Relaxed surfaces of HfMg3Cu8 (R3m)

Miller indices refer to the conventional cell with roughly a = 4.9 Å, c = 24.1 Å. A slab's termination, or an adsorbate's site, needn't be the most stable one. Unless it was free, the lattice is the bulk crystal's, which may come from another functional.

A (0001) slab (16 Cu, 2 Hf and 6 Mg atoms), relaxed in r2SCAN with the first 8 atoms held:
24
Lattice="4.9169 0 0 -2.4584 4.2581 0 0 0 29.5668" pbc="T T F"
Mg 2.458 1.419 13.083
Cu 0 0 13.539
Mg 0 2.839 13.995
Cu 1.226 0.708 15.572
Cu 3.691 0.708 15.572
Cu 2.458 2.843 15.572
Mg 0 2.839 16.997
Cu 2.458 1.419 17.562
Cu 2.458 0.029 7.625
Cu 1.254 2.115 7.625
Cu 3.663 2.115 7.625
Mg 0 0 8.831
Cu 0 2.839 9.525
Hf 2.458 1.419 10.044
Cu 0 1.408 11.503
Cu -1.239 3.554 11.503
Cu 1.239 3.554 11.503
Hf 0 0 18.112
Cu -1.223 2.132 19.565
Cu 1.223 2.132 19.565
Cu 0 4.251 19.565
Mg 0 0 21.142
Cu 0 2.839 21.565
Mg 2.458 1.419 22.008

A (10-11) slab (24 Cu, 3 Hf and 9 Mg atoms), relaxed in r2SCAN with the first 12 atoms held:
36
Lattice="4.9169 0 0 -2.4584 8.1958 0 0 0 26.8013" pbc="T T F"
Cu 2.458 8.184 11.694
Mg 2.458 3.772 12.47
Cu -1.226 6.347 12.74
Cu 1.226 6.347 12.74
Cu 0 2.215 12.753
Hf 2.458 0.774 12.997
Cu 0 4.468 13.788
Mg 2.458 8.119 14.588
Cu 1.221 2.581 14.836
Cu 3.696 2.581 14.836
Cu 0 6.715 14.83
Mg 2.458 5.162 15.108
Cu 0 7.472 7.741
Mg 0 3.08 8.266
Cu 2.458 1.469 8.557
Cu -1.213 5.598 8.602
Cu 1.213 5.598 8.602
Hf 0 0.008 8.893
Cu 2.458 3.715 9.567
Mg 0 7.356 10.449
Cu 1.239 1.841 10.636
Cu 3.677 1.841 10.636
Cu 2.458 5.957 10.651
Mg 0 4.416 10.935
Cu 2.458 0.725 15.874
Mg 0 4.499 16.628
Cu 2.458 2.947 16.92
Cu -1.222 7.083 16.944
Cu 1.222 7.083 16.944
Hf 0 1.471 17.159
Cu 2.458 5.225 18.041
Mg 2.458 0.759 18.934
Cu 1.186 3.284 18.909
Cu 3.731 3.284 18.909
Cu 2.458 7.585 18.973
Mg 0 5.865 19.235
